Relaxed surfaces of Sc4HfN5 (Immm)

Miller indices refer to the conventional cell with roughly a = 3.2 Å, b = 4.5 Å, c = 16.0 Å. A slab's termination, or an adsorbate's site, needn't be the most stable one. Unless it was free, the lattice is the bulk crystal's, which may come from another functional.

A (010) slab (4 Hf, 20 N and 16 Sc atoms), relaxed in r2SCAN:
40
Lattice="3.1835 0 0 0 15.931 0 0 0 21.7363" pbc="T T F"
N 1.592 1.534 7.505
N 1.592 4.766 7.511
Sc 0 6.354 7.548
Sc 0 9.577 7.548
N 1.592 11.165 7.511
N 1.592 14.397 7.505
Hf 0 0 7.631
Sc 0 3.218 7.561
N 1.592 7.965 7.56
Sc 0 12.713 7.561
N 0 0 9.717
N 0 3.19 9.721
Sc 1.592 4.769 9.744
N 0 6.402 9.726
Hf 1.592 7.965 9.736
N 0 9.529 9.726
Sc 1.592 11.162 9.744
N 0 12.741 9.721
Sc 1.592 1.645 9.765
Sc 1.592 14.286 9.765
Hf 0 0 12.001
N 1.592 1.563 12.01
Sc 0 3.196 11.992
N 1.592 4.776 12.016
Sc 0 6.321 11.971
N 1.592 7.965 12.02
Sc 0 9.61 11.971
N 1.592 11.155 12.016
Sc 0 12.735 11.992
N 1.592 14.368 12.01
Hf 1.592 7.965 14.106
N 0 0 14.177
Sc 1.592 1.612 14.189
N 0 3.2 14.225
Sc 1.592 4.747 14.175
N 0 6.432 14.231
N 0 9.499 14.231
Sc 1.592 11.184 14.175
N 0 12.731 14.225
Sc 1.592 14.319 14.189

A (010) slab with O added as an adsorbate (8 Hf, 40 N, 1 O and 32 Sc atoms), relaxed in r2SCAN with the first 40 atoms held:
81
Lattice="6.3671 0 0 0 15.931 0 0 0 21.7363" pbc="T T F"
N 1.592 1.534 6.255
N 4.775 1.534 6.255
Sc 0 3.218 6.311
Sc 3.184 3.218 6.311
N 1.592 4.766 6.261
N 4.775 4.766 6.261
Sc 0 6.354 6.298
Sc 3.184 6.354 6.298
N 1.592 7.965 6.31
N 4.775 7.965 6.31
Sc 0 9.577 6.298
Sc 3.184 9.577 6.298
N 1.592 11.165 6.261
N 4.775 11.165 6.261
Sc 0 12.713 6.311
Sc 3.184 12.713 6.311
N 1.592 14.397 6.255
N 4.775 14.397 6.255
Hf 0 0 6.381
Hf 3.184 0 6.381
N 0 0 8.467
N 3.184 0 8.467
Sc 1.592 1.645 8.515
Sc 4.775 1.645 8.515
N 0 3.19 8.471
N 3.184 3.19 8.471
Sc 1.592 4.769 8.494
Sc 4.775 4.769 8.494
N 0 6.402 8.476
N 3.184 6.402 8.476
Hf 1.592 7.965 8.486
Hf 4.775 7.965 8.486
N 0 9.529 8.476
N 3.184 9.529 8.476
Sc 1.592 11.162 8.494
Sc 4.775 11.162 8.494
N 0 12.741 8.471
N 3.184 12.741 8.471
Sc 1.592 14.286 8.515
Sc 4.775 14.286 8.515
N 1.592 7.965 10.621
Sc 3.186 3.214 10.75
Sc 6.365 3.214 10.75
Sc 3.186 12.717 10.75
Sc 6.365 12.717 10.75
Hf 0 0 10.754
Hf 3.184 0 10.754
N 1.592 1.561 10.757
N 4.775 1.563 10.76
N 1.592 4.786 10.777
N 4.775 4.777 10.754
Sc 0.037 6.369 10.771
Sc 3.147 6.369 10.771
N 4.775 7.966 10.784
Sc 0.037 9.562 10.771
Sc 3.147 9.562 10.771
N 1.592 11.145 10.776
N 4.775 11.154 10.754
N 1.592 14.37 10.757
N 4.775 14.368 10.76
N 3.185 0 12.917
N 6.365 0 12.917
Sc 1.592 1.617 12.944
Sc 4.775 1.62 12.945
Sc 4.775 4.78 12.934
Hf 4.776 7.966 12.907
Sc 4.775 11.151 12.934
Sc 1.592 14.314 12.944
Sc 4.775 14.311 12.945
N 0.006 3.189 12.96
N 3.178 3.189 12.96
Sc 1.591 4.757 12.96
N 3.224 6.399 12.952
N 6.326 6.398 12.953
N 3.224 9.533 12.952
N 6.326 9.533 12.952
Sc 1.591 11.174 12.96
N 0.006 12.742 12.96
N 3.178 12.742 12.96
Hf 1.593 7.966 13.433
O 1.594 7.967 15.223

A (010) slab with O added as an adsorbate (8 Hf, 40 N, 1 O and 32 Sc atoms), relaxed in r2SCAN with the first 40 atoms held:
81
Lattice="6.3671 0 0 0 15.931 0 0 0 21.7363" pbc="T T F"
N 1.592 1.534 6.255
N 4.775 1.534 6.255
Sc 0 3.218 6.311
Sc 3.184 3.218 6.311
N 1.592 4.766 6.261
N 4.775 4.766 6.261
Sc 0 6.354 6.298
Sc 3.184 6.354 6.298
N 1.592 7.965 6.31
N 4.775 7.965 6.31
Sc 0 9.577 6.298
Sc 3.184 9.577 6.298
N 1.592 11.165 6.261
N 4.775 11.165 6.261
Sc 0 12.713 6.311
Sc 3.184 12.713 6.311
N 1.592 14.397 6.255
N 4.775 14.397 6.255
Hf 0 0 6.381
Hf 3.184 0 6.381
N 0 0 8.467
N 3.184 0 8.467
Sc 1.592 1.645 8.515
Sc 4.775 1.645 8.515
N 0 3.19 8.471
N 3.184 3.19 8.471
Sc 1.592 4.769 8.494
Sc 4.775 4.769 8.494
N 0 6.402 8.476
N 3.184 6.402 8.476
Hf 1.592 7.965 8.486
Hf 4.775 7.965 8.486
N 0 9.529 8.476
N 3.184 9.529 8.476
Sc 1.592 11.162 8.494
Sc 4.775 11.162 8.494
N 0 12.741 8.471
N 3.184 12.741 8.471
Sc 1.592 14.286 8.515
Sc 4.775 14.286 8.515
Hf 0 0 10.746
Hf 3.184 0 10.744
N 1.59 1.558 10.749
N 4.777 1.558 10.749
Sc 0 3.2 10.73
Sc 3.184 3.214 10.74
N 1.61 4.77 10.743
N 4.757 4.77 10.743
N 1.61 11.161 10.743
N 4.757 11.161 10.743
Sc 0 12.731 10.73
Sc 3.184 12.717 10.74
N 1.59 14.373 10.749
N 4.777 14.373 10.749
Sc 0 6.363 10.751
Sc 3.184 6.384 10.8
N 1.591 7.965 10.769
N 4.776 7.965 10.769
Sc 3.184 9.547 10.8
Sc 0 9.568 10.751
N 0 6.237 12.804
N 0 9.694 12.804
N 0 0 12.912
N 3.184 0 12.91
Sc 1.594 1.613 12.935
Sc 4.773 1.613 12.935
N 0 3.172 12.946
N 3.184 3.165 12.95
Sc 1.577 4.746 12.911
Sc 4.79 4.746 12.911
Sc 1.577 11.185 12.911
Sc 4.79 11.185 12.911
N 0 12.759 12.946
N 3.184 12.766 12.95
Sc 1.594 14.318 12.935
Sc 4.773 14.318 12.935
N 3.184 6.442 13.051
N 3.184 9.489 13.051
Hf 1.491 7.965 13.184
Hf 4.876 7.965 13.184
O 0 7.965 14.577

A (010) slab with O added as an adsorbate (8 Hf, 40 N, 1 O and 32 Sc atoms), relaxed in r2SCAN with the first 40 atoms held:
81
Lattice="6.3671 0 0 0 15.931 0 0 0 21.7363" pbc="T T F"
N 1.592 1.534 6.255
N 4.775 1.534 6.255
Sc 0 3.218 6.311
Sc 3.184 3.218 6.311
N 1.592 4.766 6.261
N 4.775 4.766 6.261
Sc 0 6.354 6.298
Sc 3.184 6.354 6.298
N 1.592 7.965 6.31
N 4.775 7.965 6.31
Sc 0 9.577 6.298
Sc 3.184 9.577 6.298
N 1.592 11.165 6.261
N 4.775 11.165 6.261
Sc 0 12.713 6.311
Sc 3.184 12.713 6.311
N 1.592 14.397 6.255
N 4.775 14.397 6.255
Hf 0 0 6.381
Hf 3.184 0 6.381
N 0 0 8.467
N 3.184 0 8.467
Sc 1.592 1.645 8.515
Sc 4.775 1.645 8.515
N 0 3.19 8.471
N 3.184 3.19 8.471
Sc 1.592 4.769 8.494
Sc 4.775 4.769 8.494
N 0 6.402 8.476
N 3.184 6.402 8.476
Hf 1.592 7.965 8.486
Hf 4.775 7.965 8.486
N 0 9.529 8.476
N 3.184 9.529 8.476
Sc 1.592 11.162 8.494
Sc 4.775 11.162 8.494
N 0 12.741 8.471
N 3.184 12.741 8.471
Sc 1.592 14.286 8.515
Sc 4.775 14.286 8.515
N 4.775 7.935 10.72
N 1.592 7.977 10.705
Sc 0.042 9.6 10.724
Sc 3.141 9.6 10.724
N 1.592 11.148 10.721
N 4.775 11.184 10.721
N 1.592 1.561 10.767
N 4.775 1.561 10.765
Sc 3.185 3.21 10.752
Sc 6.366 3.21 10.752
N 1.592 4.789 10.777
N 4.775 4.784 10.772
Sc 0.031 6.356 10.755
Sc 3.153 6.356 10.755
Sc 0.02 12.702 10.775
Sc 3.163 12.702 10.775
N 1.592 14.361 10.771
N 4.775 14.369 10.768
Hf 0 15.928 10.767
Hf 3.184 15.928 10.767
Hf 4.775 7.986 12.818
N 3.313 9.518 12.791
N 6.238 9.518 12.791
N 3.185 -0.001 12.926
N 6.365 -0.001 12.926
Sc 1.592 1.617 12.948
Sc 4.775 4.773 12.939
Sc 4.775 11.149 12.889
Sc 4.775 1.617 12.95
N 3.185 3.205 12.975
N 6.366 3.205 12.975
Sc 1.592 4.783 12.951
N 0.008 6.445 12.998
N 3.175 6.445 12.998
N 0.004 12.727 12.992
N 3.179 12.727 12.992
Sc 1.592 14.277 12.966
Sc 4.775 14.294 12.96
Hf 1.592 8.097 13.213
Sc 1.592 11.024 13.255
O 1.592 9.422 14.627

A (010) slab (8 Hf, 40 N and 32 Sc atoms), relaxed in r2SCAN with the first 40 atoms held:
80
Lattice="6.3671 0 0 0 15.931 0 0 0 21.7363" pbc="T T F"
N 1.592 1.534 6.255
N 4.775 1.534 6.255
Sc 0 3.218 6.311
Sc 3.184 3.218 6.311
N 1.592 4.766 6.261
N 4.775 4.766 6.261
Sc 0 6.354 6.298
Sc 3.184 6.354 6.298
N 1.592 7.965 6.31
N 4.775 7.965 6.31
Sc 0 9.577 6.298
Sc 3.184 9.577 6.298
N 1.592 11.165 6.261
N 4.775 11.165 6.261
Sc 0 12.713 6.311
Sc 3.184 12.713 6.311
N 1.592 14.397 6.255
N 4.775 14.397 6.255
Hf 0 0 6.381
Hf 3.184 0 6.381
N 0 0 8.467
N 3.184 0 8.467
Sc 1.592 1.645 8.515
Sc 4.775 1.645 8.515
N 0 3.19 8.471
N 3.184 3.19 8.471
Sc 1.592 4.769 8.494
Sc 4.775 4.769 8.494
N 0 6.402 8.476
N 3.184 6.402 8.476
Hf 1.592 7.965 8.486
Hf 4.775 7.965 8.486
N 0 9.529 8.476
N 3.184 9.529 8.476
Sc 1.592 11.162 8.494
Sc 4.775 11.162 8.494
N 0 12.741 8.471
N 3.184 12.741 8.471
Sc 1.592 14.286 8.515
Sc 4.775 14.286 8.515
Hf 0 0 10.749
Hf 3.184 0 10.749
Sc 0 3.198 10.74
Sc 3.183 3.199 10.74
Sc 0 6.322 10.719
Sc 3.184 6.322 10.719
Sc 0 9.609 10.719
Sc 3.184 9.61 10.719
Sc 0 12.733 10.74
Sc 3.184 12.732 10.74
N 1.592 1.563 10.758
N 4.775 1.563 10.758
N 1.592 4.775 10.764
N 4.775 4.775 10.764
N 1.592 7.965 10.767
N 4.775 7.966 10.767
N 1.592 11.156 10.763
N 4.775 11.156 10.764
N 1.592 14.368 10.758
N 4.775 14.368 10.758
N 0 0 12.923
N 3.184 0 12.923
Sc 1.592 1.613 12.936
Sc 4.775 1.613 12.937
Sc 1.591 4.75 12.923
Sc 4.775 4.75 12.922
Hf 1.593 7.966 12.852
Hf 4.776 7.966 12.852
Sc 1.591 11.181 12.923
Sc 4.775 11.181 12.922
Sc 1.592 14.318 12.936
Sc 4.775 14.318 12.937
N 0 3.197 12.972
N 3.183 3.197 12.972
N 0 6.43 12.978
N 3.183 6.43 12.978
N 0 9.501 12.978
N 3.184 9.501 12.977
N 0 12.733 12.972
N 3.183 12.733 12.972

A (105) slab (4 Hf, 20 N and 16 Sc atoms), relaxed in r2SCAN:
40
Lattice="4.4909 0 0 -2.2454 11.2602 0 0 0 21.8137" pbc="T T F"
N 2.245 0.002 7.533
N 0 2.202 7.543
N 0 6.757 7.549
Hf 0 0.028 7.626
Sc 2.245 2.288 7.607
Sc 0 4.516 7.603
N 2.245 4.504 7.561
Sc 2.245 6.718 7.595
Sc 0 8.976 7.581
N 2.245 9.049 7.573
N 2.245 11.245 9.713
Sc 2.245 0.022 9.809
Sc 0 2.282 9.803
N 2.245 2.257 9.769
N 0 4.501 9.771
Sc 2.245 4.499 9.778
Sc 0 6.734 9.771
N 2.245 6.776 9.786
N 0 9.01 9.759
Hf 2.245 8.994 9.784
Sc 0 0.011 12.035
N 2.245 0.009 12.043
Sc 2.245 2.227 12.01
N 0 2.253 12.045
Sc 0 4.488 12.005
Hf 2.245 6.776 12.029
Sc 0 9.036 12.043
N 2.245 8.994 12.028
N 2.245 4.525 12.1
N 0 6.76 12.055
Sc 0 2.221 14.206
Hf 2.245 4.481 14.188
N 2.245 6.721 14.241
Sc 0 6.794 14.233
Sc 2.245 9.052 14.219
Sc 0 11.254 14.211
N 0 0.006 14.252
N 2.245 2.308 14.271
N 0 4.508 14.281
N 0 9.013 14.264

A (105) slab with O added as an adsorbate (8 Hf, 40 N, 1 O and 32 Sc atoms), relaxed in r2SCAN with the first 40 atoms held:
81
Lattice="8.9818 0 0 -2.2454 11.2602 0 0 0 21.8137" pbc="T T F"
N 2.245 0.002 6.283
N 6.736 0.002 6.283
N 0 2.202 6.293
N 4.491 2.202 6.293
N 2.245 4.504 6.311
N 6.736 4.504 6.311
Sc 2.245 6.718 6.345
Sc 6.736 6.718 6.345
N 0 6.757 6.299
N 4.491 6.757 6.299
Sc 0 8.976 6.331
N 2.245 9.049 6.323
Sc 4.491 8.976 6.331
N 6.736 9.049 6.323
Hf 0 0.028 6.376
Hf 4.491 0.028 6.376
Sc 2.245 2.288 6.357
Sc 6.736 2.288 6.357
Sc 0 4.516 6.353
Sc 4.491 4.516 6.353
N 2.245 2.257 8.519
N 6.736 2.257 8.519
N 0 4.501 8.521
Sc 2.245 4.499 8.528
N 4.491 4.501 8.521
Sc 6.736 4.499 8.528
Sc 0 6.734 8.521
Sc 4.491 6.734 8.521
N 2.245 6.776 8.536
N 6.736 6.776 8.536
N 0 9.01 8.509
Hf 2.245 8.994 8.534
N 4.491 9.01 8.509
Hf 6.736 8.994 8.534
N 2.245 11.245 8.463
N 6.736 11.245 8.463
Sc 2.245 0.022 8.559
Sc 6.736 0.022 8.559
Sc 0 2.282 8.553
Sc 4.491 2.282 8.553
N 6.737 4.551 10.711
Sc -0.005 0.027 10.795
N 2.245 0.007 10.789
Sc 4.496 0.021 10.79
N 6.737 0.007 10.787
Sc 2.246 2.237 10.767
N -0.005 2.255 10.797
N 4.495 2.257 10.798
Sc 6.735 2.28 10.805
Sc -0.05 4.485 10.8
N 2.245 4.529 10.844
Sc 4.541 4.484 10.801
Hf 6.736 6.705 10.825
N 0 6.755 10.813
Hf 2.245 6.765 10.787
N 4.491 6.755 10.813
Sc -0.006 9.032 10.795
N 2.246 8.987 10.773
Sc 4.496 9.034 10.797
N 6.736 8.989 10.76
Hf 2.245 4.474 12.945
N 6.736 6.782 12.949
N 0.005 0.001 12.978
N 4.486 0.001 12.983
Sc 6.736 0.013 12.968
Sc -0.009 2.231 12.989
Sc 4.5 2.228 12.988
N 6.736 2.25 12.994
N 2.245 2.296 12.999
N 0.057 4.508 13.01
N 4.434 4.508 13.01
N 2.245 6.732 12.969
Sc 0 6.786 13.018
Sc 4.491 6.787 13.018
N 0.003 9.013 12.999
N 4.488 9.009 13
Sc 6.734 9.042 12.977
Sc 2.247 9.052 12.973
Sc 0 11.259 12.962
Hf 6.736 4.487 13.459
O 6.735 4.571 15.251

A (105) slab with O added as an adsorbate (8 Hf, 40 N, 1 O and 32 Sc atoms), relaxed in r2SCAN with the first 40 atoms held:
81
Lattice="8.9818 0 0 -2.2454 11.2602 0 0 0 21.8137" pbc="T T F"
N 2.245 0.002 6.283
N 6.736 0.002 6.283
N 0 2.202 6.293
N 4.491 2.202 6.293
N 2.245 4.504 6.311
N 6.736 4.504 6.311
Sc 2.245 6.718 6.345
Sc 6.736 6.718 6.345
N 0 6.757 6.299
N 4.491 6.757 6.299
Sc 0 8.976 6.331
N 2.245 9.049 6.323
Sc 4.491 8.976 6.331
N 6.736 9.049 6.323
Hf 0 0.028 6.376
Hf 4.491 0.028 6.376
Sc 2.245 2.288 6.357
Sc 6.736 2.288 6.357
Sc 0 4.516 6.353
Sc 4.491 4.516 6.353
N 2.245 2.257 8.519
N 6.736 2.257 8.519
N 0 4.501 8.521
Sc 2.245 4.499 8.528
N 4.491 4.501 8.521
Sc 6.736 4.499 8.528
Sc 0 6.734 8.521
Sc 4.491 6.734 8.521
N 2.245 6.776 8.536
N 6.736 6.776 8.536
N 0 9.01 8.509
Hf 2.245 8.994 8.534
N 4.491 9.01 8.509
Hf 6.736 8.994 8.534
N 2.245 11.245 8.463
N 6.736 11.245 8.463
Sc 2.245 0.022 8.559
Sc 6.736 0.022 8.559
Sc 0 2.282 8.553
Sc 4.491 2.282 8.553
N 6.735 9.005 10.747
N 2.245 0.006 10.788
Sc 4.5 0.01 10.792
N 6.736 0.007 10.801
Sc 8.972 0.025 10.795
Sc 2.234 2.227 10.755
N 4.49 2.234 10.777
N -0.015 2.26 10.8
Sc 6.728 2.264 10.796
Sc -0.041 4.498 10.785
N 2.216 4.527 10.83
Sc 4.51 4.492 10.778
N 6.724 4.546 10.829
N 4.501 6.75 10.775
Hf 6.709 6.735 10.806
N 0.024 6.76 10.792
Hf 2.288 6.767 10.812
Sc 0.01 9.033 10.787
N 2.262 8.978 10.784
Sc 4.501 9.008 10.826
N 6.841 6.872 12.846
N 4.355 4.406 12.87
Hf 2.238 4.468 12.924
N -0.001 0.018 12.981
Sc -0.021 2.237 12.98
Sc 4.472 2.223 12.952
N 2.219 2.289 12.999
N 6.714 2.319 13.049
N 2.269 6.704 12.998
Sc 0.01 6.811 12.982
N 0.024 9.027 12.995
Sc 2.278 9.032 12.991
N 4.513 9.015 13.046
Sc 6.745 9.05 12.961
Sc 0.002 11.252 12.959
N 2.247 11.251 12.987
Sc 4.489 11.254 12.98
N -0.026 4.52 13.054
Hf 6.677 4.543 13.237
Sc 4.625 6.652 13.343
O 5.756 5.502 14.664

A (105) slab (8 Hf, 40 N and 32 Sc atoms), relaxed in r2SCAN with the first 40 atoms held:
80
Lattice="8.9818 0 0 -2.2454 11.2602 0 0 0 21.8137" pbc="T T F"
N 2.245 0.002 6.283
N 6.736 0.002 6.283
N 0 2.202 6.293
N 4.491 2.202 6.293
N 2.245 4.504 6.311
N 6.736 4.504 6.311
Sc 2.245 6.718 6.345
Sc 6.736 6.718 6.345
N 0 6.757 6.299
N 4.491 6.757 6.299
Sc 0 8.976 6.331
N 2.245 9.049 6.323
Sc 4.491 8.976 6.331
N 6.736 9.049 6.323
Hf 0 0.028 6.376
Hf 4.491 0.028 6.376
Sc 2.245 2.288 6.357
Sc 6.736 2.288 6.357
Sc 0 4.516 6.353
Sc 4.491 4.516 6.353
N 2.245 2.257 8.519
N 6.736 2.257 8.519
N 0 4.501 8.521
Sc 2.245 4.499 8.528
N 4.491 4.501 8.521
Sc 6.736 4.499 8.528
Sc 0 6.734 8.521
Sc 4.491 6.734 8.521
N 2.245 6.776 8.536
N 6.736 6.776 8.536
N 0 9.01 8.509
Hf 2.245 8.994 8.534
N 4.491 9.01 8.509
Hf 6.736 8.994 8.534
N 2.245 11.245 8.463
N 6.736 11.245 8.463
Sc 2.245 0.022 8.559
Sc 6.736 0.022 8.559
Sc 0 2.282 8.553
Sc 4.491 2.282 8.553
Sc 0 0.008 10.785
N 2.245 0.01 10.793
Sc 4.491 0.008 10.785
N 6.736 0.01 10.793
Sc 2.245 2.227 10.76
Sc 6.736 2.227 10.76
N 0 2.253 10.793
N 4.491 2.253 10.793
Sc 0 4.492 10.753
Sc 4.491 4.492 10.753
N 0 6.76 10.805
Hf 2.245 6.779 10.775
N 4.491 6.76 10.805
Hf 6.736 6.779 10.775
Sc 0 9.033 10.787
N 2.245 8.993 10.777
Sc 4.491 9.033 10.787
N 6.736 8.993 10.777
N 2.245 4.526 10.852
N 6.736 4.526 10.852
Hf 2.245 4.485 12.937
Hf 6.736 4.485 12.938
N 0 0.008 12.999
N 4.491 0.008 12.999
Sc 0 2.222 12.956
Sc 4.491 2.222 12.956
N 2.245 2.311 13.018
N 6.736 2.31 13.018
N 0 4.507 13.028
N 4.491 4.507 13.028
N 2.245 6.718 12.994
N 6.736 6.718 12.994
Sc 0 6.797 12.98
Sc 4.491 6.797 12.98
N 0 9.014 13.017
Sc 2.245 9.049 12.967
N 4.491 9.014 13.017
Sc 6.736 9.048 12.967
Sc 0 11.25 12.961
Sc 4.491 11.25 12.961

A (010) slab with N added as an adsorbate (8 Hf, 41 N and 32 Sc atoms), relaxed in RPBE with the first 40 atoms held:
81
Lattice="6.4342 0 0 0 16.0989 0 0 0 21.8069" pbc="T T F"
N 1.609 1.549 6.247
N 4.826 1.549 6.247
N 1.609 14.55 6.247
N 4.826 14.55 6.247
Sc 0 3.256 6.318
Sc 3.217 3.256 6.318
N 1.609 4.816 6.255
N 4.826 4.816 6.255
Sc 0 6.422 6.306
Sc 3.217 6.422 6.306
N 1.609 8.049 6.304
N 4.826 8.049 6.304
Sc 0 9.677 6.306
Sc 3.217 9.677 6.306
N 1.609 11.283 6.255
N 4.826 11.283 6.255
Sc 0 12.843 6.318
Sc 3.217 12.843 6.318
Hf 0 0 6.384
Hf 3.217 0 6.384
N 0 0 8.49
N 3.217 0 8.49
Sc 1.609 1.663 8.537
Sc 4.826 1.663 8.537
N 0 3.223 8.493
N 3.217 3.223 8.493
Sc 1.609 4.819 8.517
Sc 4.826 4.819 8.517
N 0 6.469 8.5
N 3.217 6.469 8.5
Hf 1.609 8.049 8.509
Hf 4.826 8.049 8.509
N 0 9.63 8.5
N 3.217 9.63 8.5
Sc 1.609 11.28 8.517
Sc 4.826 11.28 8.517
N 0 12.876 8.493
N 3.217 12.876 8.493
Sc 1.609 14.436 8.537
Sc 4.826 14.436 8.537
N 1.608 1.574 10.812
N 4.826 1.574 10.812
Sc 0 3.237 10.787
Sc 3.217 3.236 10.788
N 1.609 4.825 10.814
N 4.825 4.825 10.814
Sc 0 6.39 10.766
Sc 3.217 6.389 10.767
N 1.608 8.053 10.818
N 4.826 8.053 10.818
Sc 0 9.722 10.778
Sc 3.217 9.728 10.779
N 1.623 11.263 10.795
N 4.811 11.263 10.795
Sc 0 12.862 10.775
Sc 3.217 12.862 10.817
N 1.62 14.535 10.787
N 4.814 14.535 10.787
Hf 0 16.091 10.82
Hf 3.217 16.082 10.833
N 0 12.875 12.773
Hf 1.607 8.05 12.921
Hf 4.827 8.05 12.921
N 0 0.005 12.99
Sc 1.607 1.641 13.009
Sc 4.827 1.641 13.009
Sc 1.609 4.803 12.987
Sc 4.825 4.803 12.987
N 0 9.605 13.049
N 3.217 12.866 13.033
N 3.217 16.085 13.014
N 0 3.227 13.052
N 3.217 3.229 13.051
N 0 6.505 13.06
N 3.217 6.504 13.058
N 3.217 9.616 13.066
Sc 1.607 11.307 13.062
Sc 4.827 11.307 13.062
Sc 1.594 14.457 13.094
Sc 4.84 14.457 13.094
N 0 12.927 14.152

A (010) slab with N added as an adsorbate (8 Hf, 41 N and 32 Sc atoms), relaxed in RPBE with the first 40 atoms held:
81
Lattice="6.4342 0 0 0 16.0989 0 0 0 21.8069" pbc="T T F"
N 1.609 1.549 6.247
N 4.826 1.549 6.247
N 1.609 14.55 6.247
N 4.826 14.55 6.247
Sc 0 3.256 6.318
Sc 3.217 3.256 6.318
N 1.609 4.816 6.255
N 4.826 4.816 6.255
Sc 0 6.422 6.306
Sc 3.217 6.422 6.306
N 1.609 8.049 6.304
N 4.826 8.049 6.304
Sc 0 9.677 6.306
Sc 3.217 9.677 6.306
N 1.609 11.283 6.255
N 4.826 11.283 6.255
Sc 0 12.843 6.318
Sc 3.217 12.843 6.318
Hf 0 0 6.384
Hf 3.217 0 6.384
N 0 0 8.49
N 3.217 0 8.49
Sc 1.609 1.663 8.537
Sc 4.826 1.663 8.537
N 0 3.223 8.493
N 3.217 3.223 8.493
Sc 1.609 4.819 8.517
Sc 4.826 4.819 8.517
N 0 6.469 8.5
N 3.217 6.469 8.5
Hf 1.609 8.049 8.509
Hf 4.826 8.049 8.509
N 0 9.63 8.5
N 3.217 9.63 8.5
Sc 1.609 11.28 8.517
Sc 4.826 11.28 8.517
N 0 12.876 8.493
N 3.217 12.876 8.493
Sc 1.609 14.436 8.537
Sc 4.826 14.436 8.537
Hf 0 -0.001 10.79
N 1.609 1.578 10.802
N 4.826 1.578 10.802
Sc 0 3.232 10.784
Sc 3.217 3.233 10.778
N 1.618 4.817 10.811
N 4.816 4.817 10.811
Sc 0 6.42 10.8
Sc 3.217 6.408 10.791
N 1.613 8.056 10.806
N 4.821 8.056 10.806
Sc 0 9.697 10.786
Sc 3.217 9.688 10.786
N 1.615 11.276 10.804
N 4.82 11.276 10.804
Sc 0 12.869 10.78
Sc 3.217 12.862 10.787
N 1.609 14.52 10.8
N 4.826 14.52 10.8
Hf 3.217 16.097 10.793
N 0 6.407 12.887
N 0 0.001 12.995
N 3.217 0.001 12.994
Sc 1.605 1.617 12.996
Sc 4.829 1.617 12.996
N 0 3.223 13.043
N 3.217 3.224 13.043
Sc 1.63 4.769 12.991
Sc 4.804 4.769 12.991
N 3.217 6.502 13.037
Hf 1.594 8.058 13.029
Hf 4.84 8.058 13.029
N 0 9.686 12.984
Sc 1.6 11.307 12.98
Sc 4.834 11.307 12.98
N 0 12.876 13.037
N 3.217 12.881 13.038
Sc 1.61 14.469 12.996
Sc 4.825 14.469 12.997
N 3.217 9.593 13.086
N 0 7.03 14.198

A (105) slab (4 Hf, 20 N and 16 Sc atoms), relaxed in RPBE:
40
Lattice="4.538 0 0 -2.269 11.3789 0 0 0 21.8841" pbc="T T F"
N 2.269 0.002 7.524
N 0 2.224 7.535
N 0 6.827 7.542
Hf 0 0.029 7.63
Sc 2.269 2.312 7.614
Sc 0 4.566 7.609
N 2.269 4.552 7.556
Sc 2.269 6.787 7.601
Sc 0 9.069 7.589
N 2.269 9.145 7.565
N 2.269 11.364 9.737
Sc 2.269 0.022 9.832
Sc 0 2.307 9.826
N 2.269 2.281 9.793
N 0 4.548 9.793
Sc 2.269 4.545 9.8
Sc 0 6.805 9.795
N 2.269 6.847 9.808
N 0 9.105 9.781
Hf 2.269 9.088 9.806
Sc 0 0.012 12.084
N 2.269 0.01 12.091
Sc 2.269 2.25 12.058
N 0 2.276 12.091
Sc 0 4.535 12.052
N 2.269 4.573 12.147
N 0 6.831 12.103
Hf 2.269 6.848 12.078
Sc 0 9.131 12.089
N 2.269 9.089 12.076
N 0 0.005 14.328
Sc 0 2.245 14.27
N 2.269 2.333 14.349
Hf 2.269 4.529 14.254
N 2.269 6.792 14.319
Sc 0 6.867 14.296
N 0 9.109 14.342
Sc 2.269 9.149 14.283
Sc 0 11.37 14.275
N 0 4.555 14.36

A (105) slab with N added as an adsorbate (8 Hf, 41 N and 32 Sc atoms), relaxed in RPBE with the first 40 atoms held:
81
Lattice="9.0759 0 0 -2.269 11.3789 0 0 0 21.8841" pbc="T T F"
N 2.269 0.002 6.274
N 6.807 0.002 6.274
N 0 2.224 6.285
N 4.538 2.224 6.285
N 2.269 4.552 6.306
N 6.807 4.552 6.306
N 0 6.827 6.292
N 4.538 6.827 6.292
Sc 0 9.069 6.339
N 2.269 9.145 6.315
Sc 4.538 9.069 6.339
N 6.807 9.145 6.315
Hf 0 0.029 6.38
Hf 4.538 0.029 6.38
Sc 2.269 2.312 6.364
Sc 6.807 2.312 6.364
Sc 0 4.566 6.359
Sc 4.538 4.566 6.359
Sc 2.269 6.787 6.351
Sc 6.807 6.787 6.351
N 2.269 2.281 8.543
N 6.807 2.281 8.543
N 0 4.548 8.543
Sc 2.269 4.545 8.55
N 4.538 4.548 8.543
Sc 6.807 4.545 8.55
Sc 0 6.805 8.545
Sc 4.538 6.805 8.545
N 0 9.105 8.531
N 4.538 9.105 8.531
N 2.269 11.364 8.487
N 6.807 11.364 8.487
Sc 2.269 0.022 8.582
Sc 6.807 0.022 8.582
Sc 0 2.307 8.576
Sc 4.538 2.307 8.576
N 2.269 6.847 8.558
N 6.807 6.847 8.558
Hf 2.269 9.088 8.556
Hf 6.807 9.088 8.556
Sc 0.002 0.006 10.827
N 2.268 0.013 10.844
Sc 4.536 0.017 10.831
N 6.808 0.007 10.841
N 0.001 2.278 10.838
Sc 2.267 2.262 10.81
N 4.537 2.273 10.84
Sc 6.809 2.251 10.799
Sc 0.009 4.539 10.811
Sc 4.529 4.538 10.809
N -0.015 6.833 10.845
Hf 2.268 6.835 10.847
N 4.553 6.834 10.845
Hf 6.807 6.848 10.84
Sc 0 9.127 10.841
N 2.269 9.102 10.809
Sc 4.538 9.126 10.843
N 6.807 9.086 10.831
N 2.269 4.565 10.881
N 6.806 4.568 10.894
N 2.269 6.828 12.876
Sc -0.005 2.245 13.017
Sc 4.542 2.248 13.018
Hf 6.806 4.517 12.995
Sc 6.807 9.148 13.035
Sc -0.013 11.374 13.023
Sc 4.55 11.373 13.019
N 0.001 0.007 13.076
N 2.27 2.347 13.112
N 6.806 2.329 13.094
N -0.014 4.543 13.08
Hf 2.269 4.522 13.082
N 4.554 4.541 13.081
N 6.807 6.793 13.079
Sc 0.002 6.858 13.13
Sc 4.535 6.856 13.13
N 0.004 9.11 13.093
N 4.534 9.108 13.091
Sc 2.268 9.198 13.068
N 2.268 11.376 13.07
N 2.273 6.538 14.229
